Relaxed surfaces of RuN2 (Pnnm)

Miller indices refer to the conventional cell with roughly a = 4.1 Å, b = 4.9 Å, c = 2.7 Å. A slab's termination, or an adsorbate's site, needn't be the most stable one. Unless it was free, the lattice is the bulk crystal's, which may come from another functional.

A (101) slab (20 N and 10 Ru atoms), relaxed in r2SCAN:
30
Lattice="4.8886 0 0 0 4.8858 0 0 0 23.9892" pbc="T T F"
N 2.885 1.845 7.325
N 4.447 4.287 7.325
N 1.978 0.975 7.576
Ru 4.847 1.395 7.561
N 0.466 3.418 7.576
Ru 2.486 3.838 7.561
N 4.481 0.947 9.459
N 2.852 3.39 9.459
Ru 2.456 0.56 9.798
Ru 4.876 3.003 9.798
N 0.485 0.121 10.036
N 1.959 2.564 10.036
N 2.89 0.039 11.686
N 4.442 2.482 11.686
Ru 2.444 2.067 11.995
Ru 0 4.51 11.995
N 0.446 1.653 12.303
N 1.998 4.096 12.303
N 2.929 1.57 13.954
N 4.404 4.013 13.954
Ru 0.012 1.132 14.192
Ru 2.432 3.575 14.192
N 2.037 0.745 14.53
N 0.408 3.188 14.53
Ru 2.402 0.297 16.428
N 4.423 0.717 16.413
Ru 0.042 2.739 16.428
N 2.91 3.159 16.413
N 2.003 2.29 16.664
N 0.441 4.733 16.664

A (120) slab (40 N and 20 Ru atoms), relaxed in r2SCAN:
60
Lattice="2.7102 0 0 0 18.9737 0 0 0 24.8939" pbc="T T F"
Ru 1.355 0.047 7.352
N 0 1.429 7.764
N 0 11.173 7.942
N 1.355 5.293 8.116
N 0 12.276 8.25
N 1.355 15.185 8.153
N 0 2.505 8.339
Ru 0 6.634 8.268
Ru 0 16.55 8.26
N 1.355 8.165 8.874
N 1.355 17.997 8.93
Ru 1.355 3.739 9.27
Ru 1.355 13.642 9.259
N 1.355 9.098 9.633
N 0 6.158 10.212
Ru 0 10.529 10.249
N 1.355 18.407 10.174
N 0 15.954 10.333
N 0 4.813 10.432
N 0 14.563 10.439
Ru 0 0.931 10.61
N 1.355 12.051 10.706
N 1.355 2.418 10.941
Ru 1.355 7.301 11.209
Ru 1.355 16.906 11.515
N 1.355 12.437 11.982
N 0 9.833 12.13
N 1.355 2.91 12.181
Ru 0 4.449 12.447
N 0 8.535 12.365
Ru 0 13.936 12.447
N 0 0.362 12.529
N 1.355 5.987 12.713
N 0 18.038 12.763
N 1.355 15.434 12.912
Ru 1.355 10.965 13.379
Ru 1.355 1.597 13.685
N 1.355 6.48 13.953
N 1.355 15.82 14.188
Ru 0 7.966 14.283
N 0 4.084 14.462
N 0 13.308 14.455
N 0 11.917 14.561
Ru 0 17.342 14.645
N 0 2.739 14.682
N 1.355 9.465 14.72
N 1.355 18.773 15.261
Ru 1.355 5.158 15.624
Ru 1.355 14.229 15.635
N 1.355 0.732 16.02
N 1.355 9.874 15.964
Ru 0 2.263 16.626
N 0 6.393 16.555
Ru 0 11.321 16.634
N 0 15.595 16.644
N 1.355 12.687 16.74
N 1.355 3.604 16.778
N 0 16.698 16.951
N 0 7.468 17.129
Ru 1.355 8.85 17.542

A (211) slab (28 N and 14 Ru atoms), relaxed in r2SCAN with the first 16 atoms held:
42
Lattice="5.5895 0 0 -2.6281 6.2449 0 0 0 24.9398" pbc="T T F"
Ru 2.961 0.952 10.551
Ru -1.147 4.075 10.551
N 0.601 5.133 10.806
N -0.101 2.338 11.087
N 4.71 1.366 11.558
N 1.38 4.816 11.839
Ru 1.647 2.752 12.094
Ru -2.462 5.874 12.094
N 1.915 0.687 12.349
N -1.415 4.137 12.63
N 3.396 3.165 13.101
N 2.694 0.37 13.382
Ru 4.442 1.429 13.637
Ru 0.333 4.551 13.637
N 0.601 2.487 13.892
N 2.86 5.937 14.173
Ru 1.467 0.387 7.549
N 2.964 5.471 7.477
Ru 2.873 3.547 7.618
N 3.191 1.561 7.823
N -0.16 5 7.994
N -0.779 3.899 8.257
N 4.098 1.18 8.637
Ru 0.175 2.288 9.035
Ru 1.644 5.409 8.967
N 1.934 3.317 9.304
N 1.173 0.544 9.53
N -2.223 5.795 10.044
N 2.711 3.018 10.348
N 2.112 4.931 14.671
N 1.362 2.187 14.929
Ru 3.149 3.217 15.121
Ru 1.634 0.092 15.267
N -0.784 4.312 15.536
N 4.086 1.553 15.853
N 3.439 0.473 16.174
N 0.059 3.936 16.406
Ru 0.349 1.918 16.626
N 0.361 0.003 16.717
Ru 1.825 5.108 16.702
N 2.335 3.385 17.623
N 1.888 2.472 18.153

A (110) slab (20 N and 10 Ru atoms), relaxed in r2SCAN with the first 12 atoms held:
30
Lattice="2.7102 0 0 0 6.358 0 0 0 29.4791" pbc="T T F"
Ru 0 1.44 11.995
Ru 1.355 4.619 11.995
N 1.355 2.765 12.892
N 0 5.259 13.461
N 0 0.219 13.653
N 1.355 2.714 14.223
Ru 1.355 0.86 15.12
Ru 0 4.039 15.12
N 1.355 5.364 16.018
N 0 1.501 16.587
N 0 2.818 16.779
N 1.355 5.313 17.348
N 0 0.073 7.286
N 0 1.219 7.424
N 1.355 3.869 8.325
Ru 0 5.099 8.822
Ru 1.355 2.102 8.865
N 1.355 0.181 9.781
N 0 2.649 10.311
N 0 4.003 10.581
N 1.355 0.108 11.074
Ru 0 0.275 18.232
Ru 1.355 3.475 18.263
N 1.355 1.607 19.139
N 0 4.087 19.692
N 0 5.431 19.958
N 1.355 1.538 20.443
Ru 0 2.931 21.394
Ru 1.355 6.036 21.367
N 1.355 4.225 21.911

A (230) slab (72 N and 36 Ru atoms), relaxed in r2SCAN with the first 46 atoms held:
108
Lattice="5.4204 0 0 0 15.6308 0 0 0 25.8788" pbc="T T F"
N 1.355 7.821 11.041
N 4.065 7.821 11.041
N 0 11.709 11.024
N 2.71 11.709 11.024
Ru 1.355 3.229 11.062
Ru 4.065 3.229 11.062
N 0 10.379 11.099
N 2.71 10.379 11.099
N 1.355 14.267 11.083
N 4.065 14.267 11.083
Ru 0 0.114 11.697
Ru 2.71 0.114 11.697
N 1.355 1.592 12.312
N 4.065 1.592 12.312
N 0 5.479 12.296
N 2.71 5.479 12.296
Ru 1.355 12.63 12.333
Ru 4.065 12.63 12.333
N 0 4.15 12.371
N 2.71 4.15 12.371
N 1.355 8.037 12.354
N 4.065 8.037 12.354
Ru 0 9.515 12.969
Ru 2.71 9.515 12.969
N 1.355 1.808 13.626
N 4.065 1.808 13.626
Ru 1.355 6.4 13.605
Ru 4.065 6.4 13.605
N 1.355 10.993 13.583
N 4.065 10.993 13.583
N 0 13.551 13.642
N 2.71 13.551 13.642
N 0 14.881 13.567
N 2.71 14.881 13.567
Ru 0 3.286 14.24
Ru 2.71 3.286 14.24
N 0 8.651 14.838
N 2.71 8.651 14.838
Ru 1.355 0.171 14.876
Ru 4.065 0.171 14.876
N 1.355 4.764 14.855
N 4.065 4.764 14.855
N 0 7.322 14.914
N 2.71 7.322 14.914
N 1.355 11.209 14.897
N 4.065 11.209 14.897
Ru 1.354 6.014 7.318
Ru 4.064 6.014 7.318
N 0.009 13.517 7.353
N 2.718 13.513 7.354
N 0.014 14.668 7.357
N 2.725 14.664 7.356
N 1.354 1.921 7.567
N 4.065 1.921 7.567
Ru 0 3.27 7.818
Ru 2.71 3.27 7.818
N 2.709 7.315 7.949
N 5.419 7.317 7.947
Ru 1.355 0.265 8.477
Ru 4.065 0.265 8.477
N 1.356 4.66 8.633
N 4.065 4.66 8.633
N 2.709 8.36 8.599
N 5.419 8.362 8.598
N 1.356 11.124 8.837
N 4.067 11.124 8.837
Ru 0.002 12.43 9.128
Ru 2.712 12.43 9.128
Ru 1.355 9.416 9.681
Ru 4.065 9.416 9.681
N 0 1.037 9.761
N 2.71 1.038 9.761
N 2.709 2.419 9.783
N 5.42 2.418 9.783
N 1.353 14.087 9.791
N 4.064 14.087 9.791
N 1.355 4.886 9.926
N 4.066 4.886 9.926
Ru 0 6.343 10.512
Ru 2.71 6.343 10.511
Ru 0 12.619 15.482
Ru 2.711 12.619 15.481
N 0 1.143 16.143
N 2.71 1.143 16.143
N 0 2.501 16.143
N 2.71 2.501 16.143
N 1.355 4.972 16.136
N 4.065 4.972 16.136
Ru 1.355 9.555 16.19
Ru 4.065 9.556 16.19
N 1.356 13.846 16.431
N 4.066 13.849 16.427
Ru 0 6.515 16.808
Ru 2.711 6.515 16.808
N 1.356 7.836 17.057
N 4.066 7.837 17.058
Ru 1.355 3.417 17.42
Ru 4.066 3.416 17.42
N 1.356 14.594 17.366
N 4.066 14.597 17.364
N 1.352 10.625 17.871
N 4.062 10.633 17.868
Ru 0.001 0.413 18.042
Ru 2.71 0.413 18.042
N 1.355 1.763 18.329
N 4.066 1.763 18.329
N 1.351 11.127 18.866
N 4.062 11.143 18.858

A (111) slab (48 N and 24 Ru atoms), relaxed in r2SCAN with the first 26 atoms held:
72
Lattice="5.5895 0 0 -2.6281 9.4115 0 0 0 26.7058" pbc="T T F"
N 0.601 2.742 11.305
N -0.713 7.448 11.305
Ru 1.647 0.07 11.741
Ru 0.333 4.776 11.741
N 1.38 2.104 12.177
N 0.066 6.81 12.177
N 4.174 1.203 12.702
N 2.86 5.909 12.702
N 3.396 0.131 12.828
Ru 3.128 3.02 12.765
N 2.082 4.836 12.828
Ru 1.814 7.726 12.765
N -0.713 3.936 13.353
N -2.027 8.641 13.353
Ru 0.333 1.264 13.789
Ru -0.981 5.97 13.789
N 0.066 3.298 14.225
N -1.249 8.003 14.225
N 2.86 2.397 14.75
N 1.546 7.103 14.75
Ru 1.814 4.214 14.813
Ru 0.5 8.919 14.813
N 2.082 1.324 14.875
N 0.768 6.03 14.875
N 4.876 0.424 15.401
N 3.562 5.13 15.401
N 3.649 0.711 6.619
N 1.555 9.127 6.917
Ru 2.971 2.339 7.763
Ru 1.617 7.485 7.854
N 2.901 4.154 8.3
N 3.469 7.184 8.504
N 4.807 2.377 8.594
N -0.167 3.51 8.633
Ru -1.196 5.236 8.648
Ru 0.192 0.514 8.746
N -1.413 8.237 8.694
N 1.919 1.471 9.219
N 0.668 6.228 9.2
Ru 1.652 3.564 9.628
Ru 0.313 8.252 9.765
N 2.721 0.846 10.112
N 1.401 5.585 10.121
N 4.142 4.728 10.617
N 5.508 0.009 10.653
Ru 4.433 1.844 10.775
N 3.381 3.622 10.791
Ru 3.093 6.531 10.783
N 2.083 8.346 10.816
Ru 4.634 2.469 15.793
Ru 3.334 7.177 15.765
N 4.329 4.473 16.254
N 3.015 9.174 16.253
N 1.535 3.657 16.786
N 0.274 8.365 16.841
Ru 1.801 0.703 16.895
N 0.769 2.557 16.914
Ru 0.486 5.439 16.943
N -0.517 7.265 16.921
N 3.485 1.662 17.506
N 2.161 6.411 17.649
Ru 2.018 8.494 17.83
Ru 3.145 3.685 18.08
N 4.358 1.022 18.191
N 3.026 5.74 18.29
N 1.176 0.029 18.736
Ru 0.492 1.98 18.85
N -0.111 4.779 18.754
Ru -0.872 6.602 18.761
N -0.574 3.679 19.077
N 2 2.924 19.159
N -1.66 8.36 19.243

A (111) slab (48 N and 24 Ru atoms), relaxed in r2SCAN:
72
Lattice="4.8858 0 0 -1.879 10.7672 0 0 0 26.8317" pbc="T T F"
N 2.728 1.625 6.941
N 3.777 1.212 7.395
Ru 0.904 1.367 7.399
N 0.608 3.213 7.986
N 1.934 9.049 7.956
Ru 3.541 3.459 8.336
Ru 0.105 8.843 8.442
N 1.534 3.873 8.569
N 2.988 8.964 8.558
Ru 4.26 0.406 9.238
N 3.893 5.24 9.173
N 1.433 0.859 9.255
Ru 1.041 5.701 9.342
N 2.994 6.153 9.304
N 0.422 10.607 9.401
N 3.904 2.298 9.916
N 0.632 7.644 9.915
Ru 3.442 7.913 10.297
Ru 1.878 2.511 10.434
N -0.123 2.846 10.803
N 1.438 8.229 10.822
N 1.469 5.293 11.263
N 2.967 10.654 11.313
N 2.302 4.242 11.435
Ru -0.577 4.759 11.425
N -1.082 9.626 11.4
Ru 0.959 10.153 11.393
N 2.438 1.33 11.953
N -0.979 6.682 11.976
Ru 0.404 1.606 12.365
Ru 1.87 6.994 12.391
N -0.143 7.289 12.811
N 3.261 1.906 12.859
N -0.013 4.355 13.318
N 1.458 9.749 13.345
Ru 2.839 3.832 13.401
Ru -0.584 9.201 13.431
N 0.796 3.284 13.486
N 2.268 8.679 13.513
N 0.872 0.36 13.973
N 2.398 5.745 14.021
Ru 0.385 6.039 14.441
Ru 3.73 0.66 14.467
N 1.695 0.937 14.878
N 3.234 6.351 14.856
Ru 1.296 2.88 15.439
N 3.337 3.407 15.432
Ru 2.832 8.275 15.407
N -0.048 8.791 15.397
N 4.173 2.379 15.519
N 0.785 7.74 15.568
N 0.817 4.804 16.01
N 2.377 10.187 16.029
Ru 0.376 10.523 16.398
Ru 3.698 5.12 16.535
N 1.623 5.389 16.916
N -1.649 10.736 16.916
N 1.833 2.426 17.431
N -0.739 6.88 17.527
Ru 1.214 7.333 17.49
N 2.701 1.407 17.577
Ru -0.126 1.86 17.594
N 3.248 7.794 17.658
N 4.152 4.07 18.274
N 0.721 9.16 18.263
Ru 2.15 4.19 18.39
Ru -1.287 9.574 18.496
N 1.647 9.821 18.846
N 0.32 3.984 18.875
Ru 3.23 0.899 19.433
N 0.357 1.055 19.436
N 1.406 0.641 19.891

A (112) slab (72 N and 36 Ru atoms), relaxed in r2SCAN:
108
Lattice="6.9115 0 0 2.1334 12.5357 0 0 0 25.6095" pbc="T T F"
Ru 0.102 0.105 7.356
Ru 3.468 0.055 7.422
N 2.831 4.1 7.599
N 4.491 10.956 7.588
N 7.375 11.61 7.602
N 6.406 3.87 7.748
N 5.756 4.821 7.944
N 7.333 10.361 7.861
N 3.24 11.022 7.887
N 2.184 4.91 8.149
Ru 1.118 2.93 8.404
Ru 4.465 3.071 8.51
Ru 2.084 9.396 8.527
Ru 5.589 9.451 8.479
N 6.852 1.348 8.835
N 7.904 7.753 8.905
N 3.862 8.391 8.906
N 2.794 0.73 9.127
N 3.827 7.131 9.081
N 6.644 7.798 9.117
N 2.832 2.078 9.16
N 5.593 1.561 9.339
Ru 2.085 6.185 9.634
Ru 5.512 6.13 9.652
Ru 3.173 12.388 9.784
Ru 6.655 12.389 9.787
N 4.375 4.429 10.076
N 5.511 10.67 10.064
N 7.292 3.844 10.241
N 7.293 5.179 10.269
N 8.367 10.117 10.284
N 8.418 11.452 10.403
N 3.169 4.589 10.594
N 4.285 10.829 10.605
Ru 2.069 2.889 10.914
Ru 5.542 2.898 10.887
Ru 3.195 9.149 10.999
Ru 6.66 9.166 10.984
N 0.968 1.185 11.288
N 2.07 7.449 11.317
N 3.835 0.614 11.524
N 4.9 6.869 11.463
N 4.957 8.201 11.575
N 3.878 1.96 11.652
N 7.757 7.586 11.821
N 6.669 1.354 11.856
Ru 3.196 5.909 12.179
Ru 6.652 5.898 12.162
Ru 4.253 12.182 12.182
Ru 7.711 12.187 12.206
N 6.596 10.469 12.512
N 5.527 4.215 12.554
N 2.503 9.881 12.734
N 1.437 3.626 12.768
N 1.489 4.962 12.842
N 2.557 11.242 12.875
N 4.311 4.373 13.055
N 5.375 10.654 13.098
Ru 3.186 2.69 13.448
Ru 6.642 2.679 13.43
Ru 4.26 8.936 13.404
Ru 7.719 8.941 13.427
N 2.081 1.002 13.789
N 3.169 7.234 13.754
N 4.881 0.387 14.035
N 5.96 6.628 13.958
N 4.938 1.719 14.146
N 6.003 7.974 14.085
N 0.857 1.139 14.293
N 1.959 7.403 14.322
Ru 5.311 11.958 14.626
Ru 8.777 11.975 14.61
Ru 4.296 5.69 14.723
Ru 7.769 5.699 14.696
N 6.669 3.999 15.016
N 7.686 10.294 15.005
N 3.554 9.672 15.207
N 2.545 3.409 15.34
N 3.604 11.007 15.325
N 2.546 4.744 15.368
N 5.463 4.159 15.534
N 6.46 10.454 15.546
Ru 1.887 8.736 15.825
Ru 5.316 8.734 15.823
Ru 0.842 2.403 15.976
Ru 4.326 2.458 15.957
N 4.245 7.027 16.27
N 7.006 6.51 16.45
N 3.194 0.79 16.493
N 6.011 1.457 16.528
N 7.044 7.858 16.483
N 5.976 0.197 16.703
N 1.934 0.835 16.704
N 2.986 7.239 16.775
Ru 5.373 5.517 17.099
Ru 2.976 11.728 17.083
Ru 6.383 11.672 17.131
Ru 1.809 5.657 17.206
N 0.742 3.678 17.46
N 4.082 3.767 17.666
N 1.82 10.101 17.722
N 4.639 10.763 17.748
N 3.432 4.718 17.862
N 7.007 4.488 18.01
N 4.596 9.514 18.007
N 7.481 10.167 18.021
Ru 6.37 8.533 18.188
Ru 2.824 8.483 18.253

A (122) slab (40 N and 20 Ru atoms), relaxed in r2SCAN with the first 22 atoms held:
60
Lattice="5.5895 0 0 -1.3141 8.4688 0 0 0 25.6433" pbc="T T F"
Ru 2.961 1.327 10.692
N -0.101 6.097 10.761
N 1.915 4.025 10.915
Ru -1.147 7.844 11.261
N 2.694 3.195 11.607
N 4.71 1.123 11.761
Ru 1.647 5.893 11.83
N -0.101 2.194 11.898
N 1.915 0.122 12.053
Ru 4.442 3.942 12.399
N 1.38 7.761 12.744
N 3.396 5.689 12.899
Ru 1.647 1.99 12.968
N 4.174 6.76 13.036
N 0.601 4.688 13.191
Ru 4.442 0.039 13.536
N 1.38 3.858 13.882
N 3.396 1.786 14.037
Ru 0.333 6.556 14.105
N 4.174 2.858 14.174
N 0.601 0.785 14.328
Ru 3.128 4.605 14.674
N 4.128 6.685 7.056
N 3.655 7.743 7.084
N 2.126 1.096 7.249
N 0.94 8.416 7.368
Ru 4.205 4.87 7.539
Ru 1.433 2.717 7.941
N 0.446 4.536 8.23
Ru 4.247 0.591 8.48
N 3.287 3.348 8.568
N 1.2 5.505 8.582
Ru 0.217 7.187 9.027
N 4.001 2.463 9.294
N 0.428 0.451 9.457
N 1.182 1.579 9.611
Ru 2.91 5.192 9.621
N 1.926 7.912 9.788
Ru 0.132 3.262 10.157
N 2.729 7.042 10.442
N 4.696 5.029 10.646
N 0.088 8.42 14.962
Ru 0.33 2.689 15.224
N 2.099 6.323 15.254
N 2.859 7.445 15.381
N -0.706 5.408 15.457
Ru 3.158 0.698 15.733
N 0.071 4.541 16.166
N 2.047 2.4 16.349
N 2.828 3.474 16.421
Ru -0.967 7.297 16.353
N 4.872 1.463 16.665
Ru 1.839 5.191 16.947
N 0.101 0.637 17.226
Ru 4.592 3.342 17.399
N 3.822 6.165 17.756
Ru 1.887 1.022 17.855
N 3.859 5.06 18.134
N 1.062 6.578 18.182
N 0.854 7.692 18.412

A (021) slab (24 N and 12 Ru atoms), relaxed in r2SCAN:
36
Lattice="4.0652 0 0 0 7.2992 0 0 0 26.8793" pbc="T T F"
N 1.711 3.08 7.402
N 2.703 2.566 7.736
Ru 0.077 1.563 8.392
N 1.532 0.371 9.263
N 2.789 0.404 9.355
Ru 1.915 3.999 9.46
N 0.408 2.78 9.936
Ru 0.047 6.462 10.322
N 3.436 3.332 10.57
N 1.535 5.271 10.893
Ru 1.911 1.928 11.153
N 2.566 5.889 11.526
N 0.436 0.616 11.747
Ru 4.029 4.592 12.105
N 3.47 1.192 12.372
N 1.485 3.196 12.645
Ru 1.993 7.204 12.99
N 2.508 3.81 13.291
N 0.475 5.892 13.588
Ru 4.026 2.498 13.89
N 3.518 6.506 14.234
N 1.437 1.21 14.507
Ru 1.997 5.109 14.774
N 2.469 1.787 15.133
N 0.534 3.813 15.354
Ru 3.944 0.474 15.726
N 3.567 4.431 15.987
N 1.404 6.37 16.309
Ru 2.08 3.24 16.557
N 2.441 6.922 16.943
Ru 3.948 5.702 17.419
N 0.756 1.999 17.524
N 3.565 2.032 17.616
Ru 2.11 0.84 18.487
N 0.67 7.136 19.144
N 3.744 6.621 19.477
